Relaxed surfaces of Hf5Al3 (P63/mcm)

Miller indices refer to the conventional cell with roughly a = 8.1 Å, c = 5.7 Å. A slab's termination, or an adsorbate's site, needn't be the most stable one. Unless it was free, the lattice is the bulk crystal's, which may come from another functional.

A (10-10) slab (12 Al and 20 Hf atoms, net moment 1.4 μB), relaxed in r2SCAN+rVV10 with the first 12 atoms held:
32
Lattice="5.6581 0 0 0 8.072 0 0 0 27.3137" pbc="T T F"
Hf 4.244 3.073 11.156
Hf 1.415 4.999 11.156
Al 4.244 0.835 12.823
Hf 1.415 2.111 12.823
Hf 4.244 5.961 12.823
Al 1.415 7.237 12.823
Hf 4.244 3.073 14.491
Hf 1.415 4.999 14.491
Hf 0 0 15.153
Hf 2.829 0 15.153
Al 1.415 2.436 15.595
Al 4.244 5.636 15.595
Hf 1.415 1.096 7.794
Hf 4.244 6.976 7.794
Hf 0 4.036 8.203
Hf 2.829 4.036 8.203
Al 4.244 1.591 8.432
Al 1.415 6.481 8.432
Al 1.415 2.484 10.128
Al 4.244 5.588 10.128
Hf 0 0 10.402
Hf 2.829 0 10.402
Al 4.244 1.599 17.01
Al 1.415 6.473 17.01
Hf 0 4.036 17.614
Hf 2.829 4.036 17.614
Hf 1.415 0.985 18.18
Hf 4.244 7.087 18.18
Hf 4.244 1.861 19.674
Hf 1.415 6.211 19.674
Al 1.415 3.186 19.931
Al 4.244 4.886 19.931

A (0001) slab (12 Al and 20 Hf atoms, net moment 7.7 μB), relaxed in r2SCAN+rVV10 with the first 16 atoms held:
32
Lattice="8.072 0 0 -4.036 6.9905 0 0 0 24.9017" pbc="T T F"
Hf 1.925 0 10.329
Al 4.871 0 10.329
Hf -0.963 1.667 10.329
Al 1.6 2.772 10.329
Al -2.436 4.219 10.329
Hf 3.073 5.323 10.329
Hf 4.036 2.33 11.744
Hf 0 4.66 11.744
Al 3.201 0 13.158
Hf 6.147 0 13.158
Hf 0.963 1.667 13.158
Al -1.6 2.772 13.158
Al 2.436 4.219 13.158
Hf -3.073 5.323 13.158
Hf 4.036 2.33 14.573
Hf 0 4.66 14.573
Al 3.246 0 7.477
Al -1.623 2.812 7.477
Al 2.413 4.179 7.477
Hf 6.186 0 7.81
Hf 0.943 1.633 7.81
Hf -3.093 5.357 7.81
Hf 4.036 2.33 8.737
Hf 0 4.66 8.737
Hf 1.952 0 15.795
Hf -0.976 1.69 15.795
Hf 3.06 5.3 15.795
Al 4.872 0 15.975
Al 1.6 2.771 15.975
Al -2.436 4.22 15.975
Hf 4.036 2.33 17.308
Hf 0 4.66 17.308

A (10-11) slab (18 Al and 30 Hf atoms, net moment 1.5 μB), relaxed in r2SCAN+rVV10 with the first 16 atoms held:
48
Lattice="8.072 0 0 4.036 8.9934 0 0 0 27.6001" pbc="T T F"
Hf 9.035 4.933 11.898
Hf 3.073 0.312 11.999
Al 6.472 4.075 12.593
Hf 8.072 1.717 12.681
Al 4.871 8.009 13.048
Hf 9.997 8.009 13.048
Hf 4.036 5.308 13.414
Al 2.436 2.95 13.503
Hf 7.109 6.713 14.097
Hf 4.999 2.092 14.198
Al 9.672 5.855 14.792
Hf 8.072 3.497 14.88
Hf 2.111 0.796 15.247
Al 7.237 0.796 15.247
Hf 4.036 7.088 15.613
Al 5.636 4.73 15.702
Hf 0.884 1.719 7.911
Hf 7.422 5.622 8.071
Hf 3.796 7.028 8.273
Al 6.38 0.658 8.437
Al 4.909 4.443 8.58
Al 6.425 8.24 8.809
Hf 3.801 1.689 8.91
Hf 2.057 4.486 8.861
Hf 7.131 3.177 9.843
Hf 9.038 7.512 9.865
Hf 4.21 8.961 10.388
Al 1.631 2.372 10.556
Hf 6.142 6.218 10.815
Al 3.232 6.286 10.906
Al 5.638 1.106 11.186
Hf 4.064 3.52 11.183
Hf 3.075 3.785 16.345
Hf 9.029 8.481 16.401
Al 6.426 7.67 17.107
Hf 7.998 5.2 17.203
Al 8.891 2.444 17.305
Hf 5.994 2.609 17.453
Al 10.504 6.335 17.744
Hf 11.832 8.826 17.974
Hf 3.039 1.22 18.429
Hf 5.013 5.523 18.408
Hf 2.064 4.083 19.313
Hf 8.334 7.251 19.265
Al 5.622 0.708 19.513
Al 7.33 4.515 19.821
Al 5.7 8.014 19.804
Hf 8.304 1.85 19.907

A (11-21) slab (24 Al and 40 Hf atoms, net moment 11.3 μB), relaxed in r2SCAN+rVV10 with the first 22 atoms held:
64
Lattice="9.8575 0 0 -0.0572 9.8574 0 0 0 28.0016" pbc="T T F"
Hf 6.495 3.228 12.429
Hf 3.19 6.514 12.429
Hf 9.719 7.411 12.391
Hf 7.355 9.762 12.391
Hf 9.824 2.331 12.466
Hf 2.274 9.837 12.466
Hf 3.167 3.185 13.325
Al 4.999 1.097 13.59
Al 1.068 5.006 13.59
Al 5.313 5.344 13.93
Hf 8.119 4.862 14.071
Hf 4.814 8.147 14.071
Al 7.621 7.665 14.213
Al 7.991 2.054 14.553
Al 2.008 8.003 14.553
Hf 9.767 9.824 14.817
Hf 3.167 0.82 15.677
Hf 0.802 3.172 15.677
Hf 9.743 6.495 15.714
Hf 6.438 9.781 15.714
Hf 5.579 3.247 15.752
Hf 3.214 5.598 15.752
Hf 8.45 0.914 7.657
Al 1.362 1.37 7.735
Hf 0.865 8.455 7.657
Al 5.712 1.632 8.127
Al 1.599 5.721 8.127
Hf 3.382 3.402 8.506
Hf 9.662 3.403 8.948
Hf 3.347 9.681 8.948
Hf 6.553 4.263 9.213
Hf 4.225 6.578 9.213
Hf 8.928 6.64 9.326
Hf 6.588 8.967 9.326
Hf 9.687 9.744 10.139
Al 7.624 1.759 10.24
Al 1.715 7.634 10.24
Al 1.922 1.933 10.452
Hf 4.724 1.646 10.8
Hf 1.618 4.733 10.8
Al 4.463 4.489 10.99
Al 8.654 4.722 11.283
Al 4.671 8.681 11.283
Hf 6.553 6.591 11.54
Hf 6.374 6.411 16.581
Al 8.251 4.323 16.829
Al 4.275 8.276 16.829
Al 8.472 8.521 17.108
Hf 8.294 1.493 17.313
Hf 1.445 8.303 17.313
Al 1.218 1.225 17.655
Al 5.399 1.402 17.919
Al 1.371 5.407 17.919
Hf 3.226 3.245 17.973
Hf 6.396 4.072 18.795
Hf 4.035 6.419 18.795
Hf 8.69 6.467 18.895
Hf 6.416 8.727 18.895
Hf 9.547 3.39 19.147
Hf 3.335 9.567 19.147
Hf 9.483 9.538 19.62
Al 7.341 1.525 19.965
Al 1.483 7.35 19.965
Al 1.734 1.745 20.174

A (11-20) slab (18 Al and 30 Hf atoms, net moment 8.6 μB), relaxed in r2SCAN+rVV10 with the first 19 atoms held:
48
Lattice="5.6581 0 0 0 13.9811 0 0 0 26.9806" pbc="T T F"
Al 1.415 6.991 11.409
Hf 4.244 1.667 11.536
Hf 4.244 12.314 11.536
Al 1.415 2.772 12.174
Al 1.415 11.209 12.174
Hf 1.415 0 12.499
Hf 4.244 6.991 12.684
Al 4.244 4.219 13.009
Al 4.244 9.762 13.009
Hf 1.415 5.323 13.647
Hf 1.415 8.658 13.647
Al 4.244 0 13.774
Hf 0 2.33 14.609
Hf 2.829 2.33 14.609
Hf 0 11.651 14.609
Hf 2.829 11.651 14.609
Al 1.415 0 15.445
Hf 4.244 5.323 15.572
Hf 4.244 8.658 15.572
Hf 4.244 5.37 7.717
Hf 4.244 8.611 7.717
Al 1.415 4.239 8.033
Al 1.415 9.742 8.033
Hf 1.415 6.991 8.545
Al 4.244 2.742 8.813
Al 4.244 11.239 8.813
Hf 4.244 0 9.121
Hf 1.415 1.668 9.632
Hf 1.415 12.314 9.632
Al 4.244 6.991 9.855
Hf 2.834 4.626 10.487
Hf 5.653 4.626 10.487
Hf 2.834 9.355 10.487
Hf 5.653 9.355 10.487
Al 1.415 4.259 16.155
Al 1.415 9.722 16.155
Hf 4.244 0 16.569
Hf 1.415 6.991 16.57
Al 4.244 2.717 17.138
Al 4.244 11.264 17.138
Hf 1.415 1.781 17.533
Hf 1.415 12.2 17.533
Al 4.244 6.991 17.788
Hf 0.058 4.7 18.555
Hf 2.771 4.7 18.555
Hf 0.058 9.281 18.555
Hf 2.771 9.281 18.555
Al 1.415 6.991 19.589

A (20-21) slab (24 Al and 40 Hf atoms, net moment 5.4 μB), relaxed in r2SCAN+rVV10 with the first 26 atoms held:
64
Lattice="8.072 0 0 4.036 13.3013 0 0 0 26.6387" pbc="T T F"
Hf 6.147 13.238 11.089
Al 11.273 13.238 11.089
Hf 3.073 3.22 11.157
Hf 8.072 4.771 11.337
Al 2.436 6.207 11.705
Al 9.672 9.374 11.96
Hf 4.036 10.81 12.328
Hf 9.035 12.361 12.508
Al 0.835 2.343 12.576
Hf 5.961 2.343 12.576
Hf 4.999 5.626 12.644
Hf 8.072 7.178 12.824
Al 5.636 8.614 13.191
Al 6.472 11.781 13.447
Hf 4.036 13.216 13.815
Hf 3.073 1.467 13.994
Hf 2.111 4.75 14.063
Al 7.237 4.75 14.063
Hf 3.073 8.033 14.131
Hf 8.072 9.585 14.311
Al 10.508 11.02 14.678
Al 5.636 0.886 14.934
Hf 8.072 2.322 15.302
Hf 4.999 3.874 15.481
Hf 5.961 7.157 15.55
Al 8.907 7.157 15.55
Al 6.491 2.561 7.695
Hf 3.89 3.468 8.041
Al 3.331 8.955 8.189
Hf 7.014 5.372 8.259
Hf 6.221 8.532 8.363
Hf 11.853 13.145 8.383
Al 2.374 1.177 8.58
Hf 7.321 11.794 8.568
Al 1.645 4.851 9.098
Hf 4.162 6.156 9.124
Al 4.863 10.82 9.539
Hf 9.062 7.728 9.59
Hf 5.016 0.892 9.697
Hf 10 10.965 9.738
Hf 8.245 2.359 9.806
Al 5.648 3.805 10.182
Al 6.492 7.002 10.551
Hf 4.051 8.38 10.849
Hf 7.093 9.963 11.055
Hf 5.015 10.431 15.584
Hf 8.057 12.015 15.789
Al 1.58 0.091 16.088
Al 2.423 3.288 16.457
Hf 7.899 4.734 16.833
Hf 3.055 6.201 16.942
Hf 10.18 9.429 16.901
Hf 11.118 12.666 17.048
Al 7.245 9.575 17.1
Hf 3.91 0.937 17.515
Al 6.427 2.243 17.541
Al 5.698 5.916 18.059
Hf 4.787 8.6 18.071
Hf 8.327 7.249 18.256
Hf 5.887 11.862 18.276
Hf 1.058 1.721 18.379
Al 8.777 11.44 18.449
Hf 4.182 3.625 18.598
Al 1.581 4.532 18.944

A (21-30) slab (24 Al and 40 Hf atoms, net moment 13.6 μB), relaxed in r2SCAN+rVV10 with the first 32 atoms held:
64
Lattice="5.6581 0 0 0 21.3564 0 0 0 24.5671" pbc="T T F"
Al 4.244 8.232 10.142
Al 4.244 3.945 10.188
Hf 4.244 17.074 10.272
Hf 4.244 1.162 10.393
Hf 0 10.678 10.522
Hf 2.829 10.678 10.522
Al 1.415 18.279 10.689
Hf 4.244 13.799 10.902
Hf 1.415 2.981 11.023
Al 4.244 19.858 11.236
Hf 0 6.102 11.403
Hf 2.829 6.102 11.403
Hf 1.415 15.618 11.532
Al 1.415 12.835 11.737
Hf 1.415 21.063 11.653
Al 1.415 8.548 11.783
Al 4.244 11.572 12.83
Al 4.244 15.859 12.784
Hf 4.244 3.345 12.914
Hf 4.244 8.789 13.035
Hf 0 18.306 13.164
Hf 2.829 18.306 13.164
Al 1.415 4.55 13.331
Hf 4.244 0.07 13.544
Hf 1.415 10.608 13.665
Al 4.244 6.128 13.878
Hf 0 13.729 14.045
Hf 2.829 13.729 14.045
Hf 1.415 1.889 14.174
Hf 1.415 7.333 14.296
Al 1.415 16.175 14.425
Al 1.415 20.462 14.379
Al 4.244 0.617 7.447
Al 4.244 17.643 7.451
Hf 4.244 9.488 7.816
Hf 2.88 3.039 7.956
Hf 5.608 3.039 7.956
Al 1.415 10.685 7.983
Hf 4.244 14.994 8.173
Hf 4.244 6.128 8.398
Hf 1.415 16.687 8.45
Al 4.244 12.223 8.517
Hf 2.854 19.786 8.748
Hf 5.633 19.786 8.748
Al 1.415 5.28 8.974
Hf 1.415 8.094 8.978
Hf 1.415 13.463 9.045
Al 1.415 0.907 9.141
Al 4.244 2.144 15.426
Hf 4.244 10.944 15.522
Hf 4.244 16.313 15.589
Al 4.244 19.128 15.594
Hf 0.025 4.621 15.82
Hf 2.804 4.621 15.82
Hf 4.244 7.721 16.118
Al 1.415 12.184 16.05
Hf 1.415 18.279 16.169
Hf 1.415 9.413 16.394
Hf 0.051 0.012 16.611
Hf 2.778 0.012 16.611
Al 4.244 13.722 16.584
Hf 1.415 14.919 16.751
Al 1.415 2.434 17.12
Al 1.415 6.765 17.116
